Relaxed point defects in AlGeTe (P63mc)

Each is one defect in a periodic cell, named by the atoms that it adds and removes. Nearby atoms may have rearranged, and its site needn't be the most stable one. Unless it was free, the lattice is the bulk crystal's, which may come from another functional.

One interstitial Al atom (Al29Ge28Te28, charge -3), loosely relaxed in r2SCAN+rVV10:
85
Lattice="-8.1159 -7.0285 0 2.029 -10.5428 0 -2.029 -3.5143 23.6523" pbc="T T T"
Te -5.976 -15.296 1.634
Te -0.027 -11.795 1.612
Te -1.995 -8.168 1.592
Te -4.055 -11.783 1.732
Te -4.013 -4.722 1.724
Te 0.03 -4.684 1.72
Te -5.999 -8.251 1.772
Al -6.116 -17.652 2.885
Al -2.016 -10.507 2.871
Al 0.085 -7.096 2.862
Al -4.007 -14.133 3.049
Al -6.064 -10.596 3.032
Al -3.982 -7.028 3.044
Al -2.025 -3.54 3.042
Ge -6.224 -17.726 5.305
Ge -2.053 -10.51 5.305
Ge 0.108 -7.12 5.288
Ge -4.031 -14.134 5.507
Ge -6.092 -10.616 5.48
Ge -4.073 -7.056 5.498
Ge -2.055 -3.617 5.501
Ge -0.037 -9.413 6.2
Ge -6.092 -12.961 6.288
Ge -8.159 -9.451 6.292
Ge -4.082 -9.409 6.278
Ge -6.305 -6.02 6.33
Ge -2.047 -12.766 6.386
Ge -1.89 -6.024 6.374
Al -4.157 -4.774 7.235
Al -4.121 -9.431 8.748
Al -0.099 -9.443 8.677
Al -6.232 -12.965 8.755
Al -8.205 -9.377 8.76
Al -3.859 -16.143 8.921
Al -2.274 -13.331 8.899
Al -2.413 -5.784 8.89
Te -0.174 -11.782 9.918
Te -6.15 -8.179 9.941
Te -6.213 -15.306 9.998
Te -4.211 -11.785 10.005
Te -8.276 -11.748 9.969
Te -2.103 -8.246 9.987
Te -4.065 -4.735 10.85
Te -4.083 -16.396 13.645
Te -6.083 -12.874 13.605
Te -2.024 -12.838 13.602
Te -4.043 -9.354 13.595
Te -0.002 -9.36 13.618
Te -8.111 -9.341 13.595
Te -1.978 -5.857 13.613
Al -6.068 -10.521 14.849
Al -4.026 -7.004 14.847
Al -2.018 -3.494 14.84
Al -6.099 -17.556 14.897
Al -8.089 -14.052 14.898
Al -4.036 -14.027 14.862
Al -2.02 -10.521 14.894
Ge -6.077 -17.525 17.34
Ge -8.079 -14.008 17.341
Ge -4.03 -13.993 17.312
Ge -6.059 -10.487 17.305
Ge -2.008 -10.473 17.342
Ge -4.03 -6.965 17.302
Ge -2.013 -3.458 17.298
Ge -8.075 -11.661 18.139
Ge -6.037 -8.152 18.136
Ge -6.029 -15.185 18.16
Ge -1.988 -15.18 18.152
Ge -4.016 -11.664 18.166
Ge 0.031 -11.681 18.168
Ge -1.99 -8.138 18.172
Al -8.091 -18.657 20.62
Al -6.037 -15.149 20.608
Al -1.981 -15.131 20.613
Al -8.069 -11.622 20.591
Al -4.011 -11.611 20.622
Al -6.031 -8.102 20.588
Al -1.986 -8.09 20.622
Te -8.069 -16.305 21.878
Te -4.002 -16.315 21.878
Te -6.04 -12.798 21.867
Te -1.987 -12.797 21.903
Te -8.053 -9.273 21.851
Te -4.007 -9.263 21.886
Te -1.968 -5.744 21.891

One interstitial Al atom (Al29Ge28Te28, charge +2, atomic moments summing to 0.5 μB), relaxed in r2SCAN+rVV10:
85
Lattice="-8.1159 -7.0285 0 2.029 -10.5428 0 -2.029 -3.5143 23.6523" pbc="T T T"
Te -6.075 -15.233 1.725
Te -0.006 -11.751 1.699
Te -4.056 -11.703 1.704
Te -6.077 -8.209 1.723
Te -1.999 -8.211 1.704
Te -4.044 -4.691 1.738
Te 0.01 -4.693 1.754
Al -6.11 -17.593 2.935
Al -4.055 -14.038 2.946
Al -4.035 -7.049 2.943
Al -2.025 -10.552 2.951
Al -6.08 -10.542 2.978
Al 0.008 -7.042 2.976
Al -2.029 -3.522 2.992
Ge -6.117 -17.609 5.386
Ge -4.056 -14.038 5.396
Ge -6.077 -10.557 5.438
Ge -2.026 -10.564 5.416
Ge -4.022 -7.065 5.393
Ge 0.007 -7.051 5.434
Ge -2.023 -3.527 5.456
Ge -6.104 -5.867 6.067
Ge -6.105 -12.892 6.247
Ge -0.02 -9.384 6.242
Ge -2.04 -5.867 6.246
Ge -2.047 -12.891 6.255
Ge -8.12 -9.374 6.259
Ge -4.069 -9.379 6.252
Al -4.083 -16.414 8.47
Al -6.101 -12.802 8.696
Al -2.085 -12.819 8.708
Al -0.083 -9.454 8.693
Al -8.217 -9.412 8.711
Al -3.995 -9.398 8.708
Al -1.967 -5.935 8.696
Te -6.103 -15.244 9.854
Te -6.115 -8.171 9.889
Te -4.108 -4.725 9.871
Te -8.144 -11.722 10.031
Te -4.095 -11.703 10.046
Te -0.054 -11.744 10.042
Te -2.025 -8.221 10.043
Al -4.101 -16.377 11.562
Te -6.089 -12.885 13.628
Te -2.045 -12.899 13.622
Te -8.133 -9.364 13.619
Te -4.076 -9.363 13.628
Te 0.004 -9.368 13.628
Te -2.037 -5.859 13.629
Te -4.063 -16.406 14.259
Al -8.108 -14.056 14.917
Al -6.1 -10.532 14.913
Al -2.03 -10.546 14.897
Al -2.039 -3.52 14.915
Al -6.282 -17.689 15.046
Al -4.063 -13.839 15.043
Al -3.861 -7.142 15.046
Ge -8.138 -14.042 17.371
Ge -6.099 -10.538 17.369
Ge -2.038 -10.531 17.366
Ge -2.035 -3.497 17.371
Ge -6.136 -17.58 17.473
Ge -4.068 -14.009 17.47
Ge -4.033 -7.042 17.472
Ge -6.097 -15.217 18.204
Ge -2.006 -15.223 18.203
Ge -8.11 -11.712 18.189
Ge -4.047 -11.668 18.248
Ge -6.081 -8.216 18.207
Ge -0.035 -11.735 18.257
Ge -1.982 -8.225 18.255
Al -8.112 -11.7 20.643
Al -8.139 -18.747 20.708
Al -6.092 -15.22 20.659
Al -2.017 -15.217 20.657
Al -4.051 -11.67 20.699
Al -6.081 -8.205 20.661
Al -1.996 -8.211 20.705
Te -4.047 -16.398 21.88
Te -6.084 -12.873 21.897
Te -2.042 -12.893 21.944
Te -8.104 -9.373 21.912
Te -2.009 -5.847 21.901
Te -8.083 -16.404 21.954
Te -4.045 -9.338 21.952

One interstitial Al atom (Al29Ge28Te28, charge -2, atomic moments summing to 0.3 μB), loosely relaxed in r2SCAN+rVV10:
85
Lattice="-8.1159 -7.0285 0 2.029 -10.5428 0 -2.029 -3.5143 23.6523" pbc="T T T"
Te -5.974 -15.305 1.633
Te -1.984 -8.19 1.615
Te -4.047 -11.784 1.748
Te -0.006 -11.809 1.671
Te -4.011 -4.736 1.724
Te 0.04 -4.701 1.723
Te -6.009 -8.259 1.782
Al -6.099 -17.635 2.915
Al -2.008 -10.527 2.899
Al 0.095 -7.106 2.874
Al -4.007 -14.137 3.034
Al -6.062 -10.601 3.036
Al -3.978 -7.048 3.034
Al -2.018 -3.582 3.041
Ge -6.213 -17.707 5.341
Ge -2.047 -10.491 5.331
Ge 0.121 -7.112 5.3
Ge -4.033 -14.129 5.494
Ge -6.089 -10.614 5.483
Ge -4.06 -7.062 5.488
Ge -2.042 -3.62 5.494
Ge -0.029 -9.397 6.221
Ge -6.082 -12.954 6.299
Ge -8.154 -9.452 6.292
Ge -4.086 -9.406 6.285
Ge -6.276 -6.009 6.33
Ge -2.043 -12.762 6.364
Ge -1.887 -6.022 6.365
Al -4.159 -4.743 7.199
Al -0.106 -9.422 8.692
Al -6.237 -12.945 8.761
Al -8.215 -9.363 8.753
Al -4.139 -9.407 8.75
Al -3.882 -16.103 8.906
Al -2.317 -13.307 8.883
Al -2.405 -5.764 8.873
Te -0.198 -11.778 9.894
Te -6.168 -8.144 9.92
Te -6.219 -15.283 10.005
Te -4.221 -11.757 10.01
Te -8.284 -11.726 9.963
Te -2.118 -8.214 9.976
Te -4.088 -4.733 10.811
Te -4.083 -16.382 13.644
Te -6.08 -12.856 13.605
Te -2.021 -12.821 13.623
Te -8.107 -9.326 13.593
Te -4.046 -9.334 13.599
Te 0.005 -9.34 13.622
Te -1.984 -5.837 13.628
Al -6.071 -10.505 14.85
Al -6.094 -17.546 14.899
Al -8.082 -14.032 14.897
Al -4.04 -14.019 14.861
Al -2.016 -10.496 14.893
Al -4.035 -6.991 14.853
Al -2.008 -3.475 14.852
Ge -6.075 -17.523 17.346
Ge -8.079 -14.01 17.34
Ge -4.034 -13.995 17.316
Ge -6.064 -10.484 17.309
Ge -2.01 -10.479 17.342
Ge -4.035 -6.968 17.308
Ge -2.009 -3.461 17.309
Ge -1.989 -15.182 18.145
Ge -8.073 -11.666 18.141
Ge -6.039 -8.153 18.142
Ge -6.031 -15.186 18.162
Ge -4.023 -11.665 18.157
Ge 0.033 -11.68 18.166
Ge -1.99 -8.143 18.16
Al -8.077 -18.685 20.615
Al -6.036 -15.173 20.609
Al -1.986 -15.168 20.601
Al -8.068 -11.652 20.591
Al -4.023 -11.648 20.61
Al -6.037 -8.135 20.591
Al -1.982 -8.126 20.608
Te -8.066 -16.339 21.869
Te -4.005 -16.347 21.872
Te -6.043 -12.83 21.869
Te -1.985 -12.829 21.872
Te -8.052 -9.313 21.854
Te -4.005 -9.3 21.865
Te -1.971 -5.784 21.871

One interstitial Ge atom (Al28Ge29Te28, charge -2), relaxed in r2SCAN+rVV10:
85
Lattice="-8.1159 -7.0285 0 2.029 -10.5428 0 -2.029 -3.5143 23.6523" pbc="T T T"
Te -6.072 -15.276 1.591
Te -0.058 -11.766 1.597
Te -2.048 -8.183 1.599
Te -4.098 -11.743 1.662
Te -6.095 -8.239 1.666
Te -4.077 -4.714 1.676
Te -0.011 -4.696 1.661
Al -6.158 -17.624 2.849
Al -2.062 -10.521 2.848
Al -4.093 -14.09 2.929
Al -6.117 -10.565 2.95
Al -4.08 -7.054 2.941
Al 0.014 -7.076 2.854
Al -2.058 -3.536 2.934
Ge -6.18 -17.639 5.278
Ge -2.077 -10.516 5.275
Ge 0.008 -7.084 5.28
Ge -4.095 -14.092 5.365
Ge -6.13 -10.575 5.393
Ge -4.099 -7.051 5.375
Ge -2.073 -3.559 5.368
Ge -2.087 -12.828 6.104
Ge -6.222 -5.917 6.113
Ge -2.016 -5.924 6.133
Ge -6.141 -12.921 6.183
Ge -8.193 -9.394 6.194
Ge -4.117 -9.382 6.194
Ge -0.063 -9.392 6.158
Al -2.123 -12.885 8.547
Al -4.219 -16.452 8.561
Al -6.177 -12.908 8.647
Al -0.111 -9.404 8.632
Al -2.157 -5.86 8.577
Al -8.211 -9.406 8.665
Al -4.134 -9.387 8.663
Ge -4.235 -4.696 8.972
Te -6.206 -15.263 9.89
Te -8.228 -11.76 9.887
Te -4.141 -11.74 9.89
Te -0.121 -11.743 9.887
Te -6.192 -8.211 9.895
Te -2.118 -8.198 9.891
Te -3.695 -4.78 11.457
Te -4.037 -16.431 13.673
Te -6.038 -12.906 13.687
Te -1.971 -12.824 13.712
Te -8.069 -9.362 13.68
Te -3.998 -9.375 13.692
Te 0.051 -9.383 13.739
Te -1.865 -5.919 13.874
Al -3.984 -14.073 14.906
Al -6.036 -10.547 14.919
Al -4.014 -7.035 14.935
Al -1.969 -3.494 14.942
Al -6.025 -17.572 14.995
Al -1.976 -10.535 15.021
Al -7.966 -14.117 15.069
Ge -6.07 -17.576 17.441
Ge -4.018 -14.053 17.369
Ge -6.05 -10.532 17.379
Ge -4.036 -7.019 17.388
Ge -2.001 -3.493 17.392
Ge -8.033 -14.071 17.494
Ge -2.001 -10.505 17.456
Ge -1.977 -15.229 18.206
Ge -8.061 -11.701 18.216
Ge -4.015 -11.723 18.216
Ge -6.035 -8.208 18.226
Ge -5.985 -15.249 18.278
Ge 0.037 -11.721 18.261
Ge -1.985 -8.174 18.254
Al -8.084 -18.739 20.694
Al -6.018 -15.235 20.706
Al -1.99 -15.223 20.653
Al -8.074 -11.69 20.656
Al -4.033 -11.708 20.657
Al -6.051 -8.201 20.664
Al -1.994 -8.168 20.687
Te -8.076 -16.388 21.928
Te -3.987 -16.416 21.943
Te -6.053 -12.876 21.926
Te -2.005 -12.886 21.921
Te -8.065 -9.364 21.94
Te -4.014 -9.366 21.921
Te -1.977 -5.825 21.93

One interstitial Ge atom (Al28Ge29Te28, charge -4), relaxed in r2SCAN+rVV10:
85
Lattice="-8.1159 -7.0285 0 2.029 -10.5428 0 -2.029 -3.5143 23.6523" pbc="T T T"
Ge -4.976 -5.714 0.004
Te -5.297 -15.465 0.925
Te -3.958 -11.666 1.89
Te 0.151 -11.675 1.892
Te 0.182 -4.741 1.924
Te -1.708 -8.106 1.981
Te -5.986 -8.139 2.112
Te -3.978 -4.52 2.479
Al -6.14 -17.049 3.025
Al -4.777 -13.99 3.074
Al -1.91 -10.504 3.093
Al -5.979 -10.534 3.167
Al 0.675 -7.257 3.244
Al -3.83 -7.033 3.205
Al -1.709 -3.454 3.174
Ge -5.999 -17.577 5.485
Ge -4.061 -14.111 5.497
Ge -5.993 -10.612 5.628
Ge -1.926 -10.557 5.563
Ge -3.953 -7.075 5.649
Ge 0.072 -7.038 5.632
Ge -1.873 -3.509 5.624
Ge -1.997 -12.927 6.287
Ge -3.984 -9.416 6.441
Ge 0.086 -9.394 6.425
Ge -7.995 -9.336 6.439
Ge -6.04 -5.88 6.384
Ge -1.956 -5.851 6.448
Ge -6.031 -12.925 6.516
Al -2.02 -12.946 8.746
Al -6.062 -5.904 8.819
Al -6.035 -12.925 8.936
Al -8.029 -9.402 8.873
Al -4.011 -9.425 8.879
Al 0.048 -9.443 8.851
Al -1.976 -5.868 8.878
Te 0.004 -11.804 10.085
Te -1.983 -8.232 10.121
Te -4.056 -4.708 10.099
Te -6.058 -15.303 10.152
Te -3.977 -11.76 10.161
Te -8.078 -11.737 10.186
Te -6.03 -8.219 10.166
Te -6.15 -12.861 13.522
Te -0.139 -9.429 13.483
Te -2.156 -5.792 13.487
Te -4.189 -16.383 13.598
Te -2.151 -12.892 13.609
Te -8.239 -9.361 13.599
Te -4.188 -9.349 13.561
Al -8.228 -14.07 14.651
Al -6.229 -17.551 14.847
Al -2.165 -10.526 14.836
Al -4.133 -6.991 14.808
Al -4.179 -14.05 14.887
Al -6.2 -10.545 14.851
Al -2.138 -3.509 14.886
Ge -8.24 -14.058 17.055
Ge -4.143 -6.987 17.24
Ge -6.236 -17.532 17.285
Ge -4.194 -14.049 17.335
Ge -6.232 -10.528 17.289
Ge -2.203 -10.507 17.276
Ge -2.151 -3.486 17.334
Ge -8.228 -11.787 18.049
Ge -6.17 -8.157 18.031
Ge -6.261 -15.191 18.096
Ge -4.196 -11.71 18.142
Ge -0.155 -11.662 18.104
Ge -2.084 -8.157 18.065
Ge -2.126 -15.228 18.157
Al -8.232 -12.633 20.378
Al -6.721 -14.934 20.523
Al -6.139 -8.129 20.472
Al -1.602 -7.887 20.492
Al -2.2 -15.281 20.63
Al -0.16 -11.663 20.563
Al -4.218 -11.643 20.611
Te -8.212 -9.621 21.101
Te -4.018 -9.225 21.587
Te -4.361 -16.349 21.654
Te -2.17 -12.881 21.791
Te -8.234 -16.504 22.034
Te -6.108 -12.805 22.048
Te -2.256 -5.782 22.034

One interstitial Ge atom (Al28Ge29Te28, charge +1, atomic moments summing to 0.4 μB), relaxed in r2SCAN+rVV10:
85
Lattice="-8.1159 -7.0285 0 2.029 -10.5428 0 -2.029 -3.5143 23.6523" pbc="T T T"
Te -4.048 -11.747 1.768
Te -2.011 -8.222 1.763
Te -4.018 -4.709 1.765
Te 0.021 -4.698 1.763
Te -6.06 -15.269 1.866
Te -0.002 -11.716 1.907
Te -6.036 -8.217 1.897
Al -3.977 -14.063 3.065
Al -6.07 -10.616 3.081
Al -2.097 -10.526 3.098
Al -3.978 -7.014 3.098
Al -0.041 -7.025 3.057
Al -2.01 -3.583 3.075
Al -6.065 -17.603 3.185
Ge -4.052 -14.067 5.519
Ge -6.079 -10.549 5.531
Ge -2.04 -10.541 5.543
Ge -4.035 -7.028 5.547
Ge 0.009 -7.037 5.516
Ge -2.017 -3.526 5.526
Ge -6.072 -17.578 5.613
Ge -6.1 -12.886 6.337
Ge -2.039 -12.884 6.334
Ge -8.126 -9.384 6.37
Ge -4.081 -9.359 6.367
Ge -0.025 -9.36 6.361
Ge -2.027 -5.85 6.372
Ge -6.078 -5.843 6.373
Al -4.05 -16.392 8.825
Al -6.095 -12.898 8.796
Al -2.034 -12.896 8.791
Al -8.126 -9.391 8.821
Al -4.075 -9.371 8.819
Al -0.02 -9.367 8.813
Al -2.026 -5.86 8.828
Te -4.069 -11.726 10.046
Te -6.103 -15.23 10.062
Te -8.116 -11.727 10.082
Te -0.022 -11.716 10.051
Te -6.11 -8.197 10.066
Te -2.052 -8.202 10.079
Te -4.06 -4.676 10.079
Te -4.079 -16.383 13.586
Te -6.107 -12.877 13.574
Te -2.049 -12.869 13.595
Te -4.065 -9.357 13.576
Te -0.014 -9.363 13.593
Te -8.142 -9.347 13.575
Te -2.036 -5.843 13.586
Al -6.093 -17.56 14.847
Al -8.121 -14.05 14.84
Al -4.076 -14.041 14.837
Al -6.099 -10.525 14.808
Al -4.063 -7.014 14.827
Al -2.038 -3.501 14.838
Al -2.039 -10.529 14.851
Ge -6.102 -17.547 17.303
Ge -8.121 -14.042 17.295
Ge -4.085 -14.034 17.288
Ge -6.104 -10.514 17.258
Ge -2.048 -10.52 17.309
Ge -4.071 -7.005 17.282
Ge -2.042 -3.494 17.293
Ge -6.081 -15.219 18.133
Ge -2.033 -15.214 18.093
Ge -8.101 -11.703 18.088
Ge -4.073 -11.699 18.103
Ge 0.004 -11.706 18.114
Ge -6.078 -8.192 18.097
Ge -2.024 -8.177 18.122
Al -2.077 -15.216 20.533
Al -8.075 -11.707 20.529
Al -4.156 -11.676 20.549
Al -5.998 -8.162 20.546
Al -8.107 -18.727 20.56
Al -6.077 -15.222 20.586
Al -2.006 -8.277 20.576
Te -2.059 -12.864 21.79
Te -8.066 -9.362 21.79
Te -2.026 -5.841 21.765
Te -8.084 -16.413 21.869
Te -4.045 -16.387 21.862
Te -6.108 -12.882 21.874
Te -4.035 -9.361 21.872
Ge -2.019 -3.544 23.624

One interstitial Ge atom (Al28Ge29Te28, charge -1, atomic moments summing to 0.5 μB), relaxed in r2SCAN+rVV10:
85
Lattice="-8.1159 -7.0285 0 2.029 -10.5428 0 -2.029 -3.5143 23.6523" pbc="T T T"
Te -6.101 -15.258 1.633
Te -0.063 -11.762 1.603
Te -2.056 -8.177 1.606
Te -4.104 -11.743 1.668
Te -6.106 -8.23 1.671
Te -4.088 -4.707 1.686
Te -0.019 -4.695 1.672
Al -2.07 -10.516 2.84
Al -6.167 -17.62 2.852
Al -4.101 -14.084 2.935
Al -6.123 -10.559 2.942
Al -0.019 -7.058 2.887
Al -4.087 -7.049 2.932
Al -2.063 -3.53 2.93
Ge -6.194 -17.635 5.282
Ge -2.089 -10.504 5.268
Ge -0.026 -7.07 5.325
Ge -4.109 -14.088 5.371
Ge -6.142 -10.566 5.387
Ge -4.115 -7.048 5.372
Ge -2.081 -3.538 5.369
Ge -2.101 -12.813 6.085
Ge -6.234 -5.917 6.109
Ge -6.155 -12.907 6.182
Ge -8.197 -9.386 6.204
Ge -4.129 -9.378 6.188
Ge -0.078 -9.393 6.166
Ge -2.065 -5.892 6.156
Al -2.065 -12.842 8.518
Al -4.21 -16.489 8.553
Al -6.136 -12.916 8.638
Al -0.079 -9.403 8.635
Al -2.109 -5.856 8.62
Al -8.184 -9.398 8.671
Al -4.122 -9.395 8.654
Ge -4.245 -4.668 8.967
Te -6.17 -15.264 9.886
Te -8.169 -11.757 9.896
Te -4.1 -11.748 9.88
Te -0.088 -11.734 9.901
Te -6.159 -8.217 9.915
Te -2.102 -8.211 9.893
Te -3.619 -4.686 11.405
Te -4.062 -16.426 13.708
Te -6.038 -12.909 13.668
Te -8.077 -9.378 13.658
Te -4.012 -9.376 13.661
Te 0.049 -9.386 13.696
Te -1.996 -12.842 13.759
Te -1.878 -5.934 13.879
Al -4.021 -14.076 14.949
Al -6.041 -10.553 14.913
Al -4.03 -7.05 14.945
Al -6.057 -17.6 14.982
Al -7.954 -14.129 15.047
Al -1.985 -10.501 14.99
Al -1.96 -3.508 14.953
Ge -6.063 -17.582 17.43
Ge -4.025 -14.062 17.401
Ge -6.048 -10.539 17.372
Ge -1.997 -10.529 17.433
Ge -4.035 -7.029 17.394
Ge -1.991 -3.508 17.4
Ge -8.037 -14.076 17.474
Ge -1.973 -15.239 18.21
Ge -8.051 -11.714 18.217
Ge -4.014 -11.725 18.216
Ge 0.045 -11.729 18.247
Ge -6.035 -8.219 18.224
Ge -1.98 -8.193 18.232
Ge -6 -15.26 18.278
Al -8.082 -18.741 20.687
Al -6.027 -15.245 20.71
Al -1.989 -15.231 20.657
Al -8.067 -11.699 20.661
Al -4.027 -11.708 20.661
Al -6.053 -8.206 20.666
Al -1.991 -8.185 20.671
Te -8.081 -16.397 21.931
Te -3.991 -16.42 21.94
Te -6.042 -12.885 21.922
Te -1.998 -12.891 21.915
Te -8.072 -9.368 21.937
Te -4.012 -9.366 21.916
Te -1.974 -5.843 21.916

One interstitial Ge atom (Al28Ge29Te28, charge -3, atomic moments summing to 0.3 μB), loosely relaxed in r2SCAN+rVV10:
85
Lattice="-8.1159 -7.0285 0 2.029 -10.5428 0 -2.029 -3.5143 23.6523" pbc="T T T"
Ge -5.081 -6.106 0.04
Te -5.382 -15.574 0.978
Te -3.953 -11.737 1.881
Te 0.143 -11.695 1.908
Te 0.167 -4.753 1.9
Te -1.718 -8.147 1.972
Te -5.95 -8.204 2.15
Te -3.969 -4.558 2.308
Al -6.082 -17.183 3.014
Al -4.736 -14.065 3.067
Al -1.923 -10.533 3.107
Al -5.96 -10.628 3.165
Al 0.623 -7.185 3.217
Al -3.799 -7.021 3.209
Al -1.75 -3.498 3.166
Ge -6.012 -17.509 5.495
Ge -4.065 -14.085 5.489
Ge -6.003 -10.586 5.62
Ge -1.946 -10.535 5.567
Ge -3.959 -7.035 5.648
Ge 0.047 -6.995 5.614
Ge -1.914 -3.497 5.607
Ge -2.017 -12.9 6.293
Ge -3.999 -9.381 6.431
Ge -8.027 -9.303 6.374
Ge 0.058 -9.345 6.409
Ge -6.04 -5.841 6.39
Ge -6.044 -12.903 6.495
Ge -1.973 -5.82 6.464
Al -4.04 -16.399 8.832
Al -2.033 -12.919 8.753
Al 0.03 -9.391 8.84
Al -8.049 -9.346 8.82
Al -6.047 -12.893 8.918
Al -4.023 -9.386 8.871
Al -1.993 -5.832 8.891
Te -6.077 -15.261 10.144
Te -0.003 -11.759 10.051
Te -8.083 -11.675 10.138
Te -3.994 -11.725 10.139
Te -6.052 -8.184 10.134
Te -1.997 -8.196 10.117
Te -4.066 -4.671 10.113
Te -6.146 -12.867 13.532
Te -0.127 -9.427 13.501
Te -2.139 -5.792 13.498
Te -4.176 -16.383 13.612
Te -2.141 -12.892 13.618
Te -8.226 -9.363 13.604
Te -4.176 -9.357 13.579
Al -8.22 -14.073 14.671
Al -2.15 -10.532 14.849
Al -4.116 -6.995 14.812
Al -6.216 -17.556 14.852
Al -4.169 -14.048 14.897
Al -6.193 -10.553 14.858
Al -2.123 -3.507 14.888
Ge -8.233 -14.064 17.078
Ge -4.122 -6.988 17.247
Ge -6.219 -17.534 17.289
Ge -4.179 -14.047 17.349
Ge -6.216 -10.534 17.298
Ge -2.189 -10.512 17.291
Ge -2.134 -3.488 17.339
Ge -6.152 -8.159 18.024
Ge -6.245 -15.197 18.101
Ge -8.214 -11.786 18.057
Ge -0.135 -11.665 18.109
Ge -2.075 -8.167 18.088
Ge -2.108 -15.229 18.161
Ge -4.181 -11.71 18.16
Al -8.216 -12.66 20.373
Al -6.708 -14.955 20.527
Al -6.102 -8.099 20.459
Al -1.607 -7.901 20.519
Al -2.177 -15.274 20.631
Al -0.162 -11.653 20.569
Al -4.21 -11.629 20.629
Te -8.184 -9.584 21.098
Te -4.032 -9.215 21.641
Te -4.339 -16.335 21.661
Te -2.16 -12.878 21.797
Te -2.227 -5.768 22.04
Te -8.223 -16.511 22.055
Te -6.1 -12.814 22.054

One interstitial Te atom (Al28Ge28Te29, charge +2), loosely relaxed in r2SCAN+rVV10:
85
Lattice="-8.1159 -7.0285 0 2.029 -10.5428 0 -2.029 -3.5143 23.6523" pbc="T T T"
Te -6.267 -8.255 1.332
Te -4.054 -4.413 1.498
Te -4.097 -11.635 1.712
Te -1.943 -8.196 1.651
Te -6.092 -15.203 1.802
Te -0.042 -11.658 1.842
Te -0.001 -4.642 1.815
Al -4.137 -6.896 2.182
Al -6.027 -17.573 3.012
Al -4.065 -13.988 2.964
Al -2.125 -10.484 3.037
Al -6.075 -10.389 2.987
Al -2.059 -3.493 3.037
Al -0.02 -6.979 3.056
Te -5.16 -7.224 4.506
Ge -4.112 -13.883 5.433
Ge -6.383 -17.598 5.486
Ge -6.149 -10.454 5.486
Ge -2.166 -10.528 5.506
Ge -0.022 -7.044 5.517
Ge -2.109 -3.509 5.516
Ge -4.482 -16.163 6.254
Ge -6.169 -12.784 6.323
Ge -2.093 -12.858 6.39
Ge -8.212 -9.363 6.375
Ge -0.215 -9.355 6.374
Ge -1.875 -5.749 6.531
Ge -4.136 -9.648 6.69
Ge -3.904 -7.124 6.821
Al -5.68 -6.116 8.587
Al -6.014 -12.911 8.795
Al -8.095 -9.445 8.848
Al -0.005 -9.44 8.809
Al -2.027 -12.93 8.861
Al -1.839 -5.825 8.983
Al -4.03 -9.595 9.126
Te -5.905 -15.384 9.737
Te 0.01 -11.764 10.086
Te -6.083 -8.238 10.115
Te -3.987 -4.742 10.09
Te -7.943 -11.734 10.227
Te -1.964 -8.237 10.151
Te -4.034 -11.935 10.296
Te -4.081 -16.362 13.586
Te -6.104 -12.869 13.625
Te -2.041 -12.863 13.621
Te -8.125 -9.335 13.614
Te -4.078 -9.344 13.613
Te -0.009 -9.335 13.587
Te -2.047 -5.82 13.609
Al -6.095 -17.53 14.847
Al -2.03 -10.51 14.84
Al -4.08 -6.99 14.838
Al -8.136 -14.034 14.85
Al -4.067 -14.037 14.858
Al -6.1 -10.519 14.856
Al -2.03 -3.481 14.855
Ge -6.107 -17.528 17.304
Ge -8.141 -14.018 17.308
Ge -4.082 -14.017 17.311
Ge -6.106 -10.506 17.314
Ge -2.046 -10.506 17.301
Ge -4.079 -6.988 17.295
Ge -2.047 -3.471 17.309
Ge -6.094 -15.196 18.095
Ge -2.031 -15.197 18.082
Ge -8.12 -11.685 18.093
Ge -4.057 -11.684 18.099
Ge 0.001 -11.681 18.097
Ge -6.088 -8.167 18.088
Ge -2.037 -8.172 18.086
Al -2.043 -15.186 20.531
Al -8.133 -11.679 20.55
Al -6.088 -8.153 20.543
Al -2.037 -8.178 20.543
Al -8.13 -18.695 20.552
Al -6.111 -15.197 20.552
Al -4.058 -11.675 20.56
Te -8.127 -16.365 21.819
Te -4.062 -16.349 21.78
Te -6.093 -12.851 21.794
Te -2.022 -12.858 21.801
Te -8.116 -9.326 21.781
Te -4.062 -9.33 21.806
Te -2.052 -5.835 21.769
